Relaxed surfaces of InAlN2 (Pmc21)

Miller indices refer to the conventional cell with roughly a = 3.3 Å, b = 5.8 Å, c = 5.4 Å. A slab's termination, or an adsorbate's site, needn't be the most stable one. Unless it was free, the lattice is the bulk crystal's, which may come from another functional.

A (113) slab (14 Al, 14 In and 28 N atoms), relaxed in r2SCAN with the first 24 atoms held:
56
Lattice="6.6449 0 0 1.7471 10.1246 0 0 0 23.9996" pbc="T T F"
N 3.995 0.747 10.241
Al 2.495 4.233 10.206
In 5.895 4.275 10.222
In 7.51 9.696 10.446
Al 4.265 9.729 10.477
N 0.949 0.725 10.574
N 6.03 6.371 10.593
N 2.431 6.081 10.758
In 4.262 6.7 11.74
Al 7.507 6.658 11.723
N 2.362 3.171 11.759
Al 0.885 2.029 11.995
In 4.13 1.996 11.964
N 5.961 3.149 12.092
N 4.397 8.796 12.111
N 7.443 8.506 12.276
Al 5.874 9.083 13.241
N 7.375 5.596 13.277
In 2.63 9.125 13.257
In 2.497 4.421 13.482
Al 5.897 4.454 13.513
N 1.018 1.096 13.629
N 4.329 5.574 13.61
N 4.064 0.806 13.794
In 3.856 9.629 7.147
N 2.393 5.893 7.181
N 2.729 1.436 7.539
In 4.147 4.889 7.507
Al 7.8 9.695 7.468
N 5.907 5.966 7.601
Al 7.497 5.138 7.701
N 5.716 1.274 7.809
In 0.949 1.869 8.595
Al 4.145 1.783 8.651
N 7.386 8.397 8.694
In 2.561 7.232 8.851
Al 5.851 7.303 8.914
N 4.328 8.431 9.04
N 1.017 3.927 9.084
N 4.059 3.629 9.269
Al 2.477 1.433 14.787
In 5.879 1.389 14.764
N 5.785 8.077 14.791
In 7.571 6.982 14.926
Al 4.423 6.87 14.967
N 5.854 3.429 15.109
N 2.838 7.855 15.232
N 2.354 3.294 15.375
Al 0.711 3.778 16.02
N 2.333 0.383 16.331
Al 2.686 9.416 16.254
N 6.562 5.612 16.406
N 5.331 5.719 16.372
In 5.86 9.561 16.362
N 6.016 0.063 16.492
In 4.231 3.551 16.895

A (012) slab (20 Al, 20 In and 40 N atoms), relaxed in r2SCAN with the first 28 atoms held:
80
Lattice="6.5874 0 0 0 12.7313 0 0 0 25.8325" pbc="T T F"
In 0 5.446 10.951
In 3.294 5.446 10.951
N 1.647 9.078 11.344
N 4.941 9.078 11.344
Al 1.647 10.96 11.357
Al 4.941 10.96 11.357
N 0 1.913 12.04
N 3.294 1.913 12.04
Al 1.647 2.914 12.139
Al 4.941 2.914 12.139
In 0 8.421 12.529
In 3.294 8.421 12.529
N 0 6.297 12.962
N 3.294 6.297 12.962
N 1.647 11.615 13.126
N 4.941 11.615 13.126
In 0 0.213 13.386
In 3.294 0.213 13.386
N 1.647 3.846 13.779
N 4.941 3.846 13.779
Al 1.647 5.728 13.792
Al 4.941 5.728 13.792
N 0 9.412 14.476
N 3.294 9.412 14.476
Al 1.647 10.413 14.574
Al 4.941 10.413 14.574
In 0 3.189 14.964
In 3.294 3.189 14.964
N 3.297 12.489 7.296
N 6.584 12.489 7.296
Al 1.647 0.455 7.555
Al 4.941 0.472 7.554
In 0.207 6.203 7.739
In 3.087 6.202 7.74
N 3.297 4.21 8.249
N 6.584 4.21 8.248
N 4.941 9.308 8.248
N 1.647 9.369 8.31
In 3.313 10.608 8.321
In 6.569 10.609 8.323
N 1.647 1.674 8.942
N 4.941 1.69 8.942
Al 1.647 3.543 8.897
Al 4.941 3.573 8.899
N 0.003 7.184 9.655
N 3.291 7.185 9.654
Al 1.647 8.199 9.706
Al 4.941 8.183 9.685
In 3.297 0.913 10.079
In 6.584 0.913 10.079
N 3.295 11.528 10.534
N 6.586 11.528 10.533
N 1.646 4.132 10.744
N 4.941 4.137 10.75
N 0 1.051 15.421
N 3.294 1.09 15.409
N 1.642 6.349 15.608
N 4.945 6.349 15.608
In 0 7.678 15.706
In 3.293 7.695 15.782
Al 1.663 0.487 16.22
Al 4.925 0.487 16.22
N 1.716 11.344 16.231
N 4.872 11.343 16.231
N 0 4.044 16.904
N 3.293 4.294 17.112
Al 1.535 5.136 17.09
Al 5.052 5.136 17.09
In 0 10.772 17.254
In 3.294 10.944 17.778
N 0 8.806 17.937
N 1.684 1.08 18.005
N 4.903 1.08 18.005
In 0 2.225 18.04
N 3.293 8.158 18.003
In 3.293 2.346 18.055
Al 1.529 7.846 18.394
Al 5.057 7.846 18.394
N 0.731 6.196 18.484
N 5.855 6.196 18.484

A (013) slab (24 Al, 24 In and 48 N atoms), relaxed in r2SCAN with the first 36 atoms held:
96
Lattice="6.5874 0 0 0 18.1278 0 0 0 24.6014" pbc="T T F"
In 0 8.075 10.59
In 3.294 8.075 10.59
N 0 5.912 10.735
N 3.294 5.912 10.735
N 0 14.307 10.942
N 3.294 14.307 10.942
N 1.647 3.373 11.215
N 4.941 3.373 11.215
Al 1.647 15.286 11.174
Al 4.941 15.286 11.174
Al 1.647 5.236 11.48
Al 4.941 5.236 11.48
N 1.647 11.16 11.611
N 4.941 11.16 11.611
In 0 12.442 12.048
In 3.294 12.442 12.048
In 0 2.563 12.301
In 3.294 2.563 12.301
N 0 0.4 12.445
N 3.294 0.4 12.445
N 0 8.795 12.652
N 3.294 8.795 12.652
Al 1.647 9.774 12.885
Al 4.941 9.774 12.885
N 1.647 15.989 12.925
N 4.941 15.989 12.925
Al 1.647 17.852 13.191
Al 4.941 17.852 13.191
N 1.647 5.648 13.321
N 4.941 5.648 13.321
In 0 6.93 13.758
In 3.294 6.93 13.758
In 0 15.179 14.011
In 3.294 15.179 14.011
N 0 13.016 14.155
N 3.294 13.016 14.155
In 0 1.066 7.339
N 0 17.179 7.539
N 0 7.307 7.648
N 3.294 7.303 7.635
N 3.294 17.134 7.744
Al 1.648 7.954 8.007
Al 4.94 7.954 8.007
N 1.638 14.56 7.954
N 4.949 14.56 7.954
Al 1.626 16.387 8.099
Al 4.962 16.387 8.099
N 1.628 4.059 8.184
N 4.959 4.059 8.184
In 3.294 5.284 8.317
In 0 5.316 8.427
In 0 13.535 8.728
In 3.294 13.562 8.732
N 0 11.503 9.167
N 3.294 11.518 9.162
N 0 1.797 9.307
N 3.294 1.8 9.412
Al 1.685 2.742 9.438
Al 4.903 2.742 9.438
N 1.649 8.946 9.567
N 4.938 8.946 9.567
Al 1.65 10.821 9.713
Al 4.937 10.821 9.713
N 1.618 16.723 10.018
N 4.969 16.723 10.018
In 3.294 17.99 10.123
In 0 17.998 10.278
N 0 3.308 14.388
N 3.294 3.273 14.413
Al 1.643 4.287 14.639
Al 4.944 4.287 14.639
N 1.636 10.478 14.67
N 4.952 10.478 14.67
Al 1.646 12.346 14.89
Al 4.941 12.346 14.89
N 1.663 0.134 15.129
N 4.924 0.134 15.129
In 0 1.416 15.19
In 3.294 1.468 15.644
In 3.294 9.695 15.691
In 0 9.738 15.813
N 0 7.556 16.025
N 3.294 7.586 16.074
Al 1.645 16.735 16.102
Al 4.942 16.735 16.102
N 0 15.918 16.294
N 3.294 15.922 16.288
N 1.678 4.961 16.37
N 4.909 4.961 16.37
Al 1.641 6.712 16.373
Al 4.946 6.712 16.373
N 1.648 12.672 16.758
N 4.94 12.672 16.758
In 3.294 3.847 17.103
In 0 13.825 17.064
In 3.294 13.83 17.066

A (001) slab (6 Al, 6 In and 12 N atoms), relaxed in r2SCAN with the first 8 atoms held:
24
Lattice="3.2937 0 0 0 5.7712 0 0 0 28.5758" pbc="T T F"
N 1.647 2.111 12.542
N 0 4.679 12.836
In 0 1.016 13.339
Al 1.647 3.812 13.348
N 1.647 3.66 15.228
N 0 1.092 15.522
Al 1.647 1.959 16.034
In 0 4.755 16.025
N 1.647 2.151 7.376
N 0 4.696 7.746
In 0 1.003 7.836
Al 1.647 3.852 8.046
N 1.647 3.696 9.945
N 0 1.134 10.158
Al 1.647 1.976 10.633
In 0 4.814 10.615
N 1.647 2.128 17.959
N 0 4.67 18.219
In 0 0.976 18.637
Al 1.647 3.852 18.754
N 1.647 3.752 20.647
N 0 1.126 20.918
Al 1.647 1.985 21.032
In 0 4.775 21.738
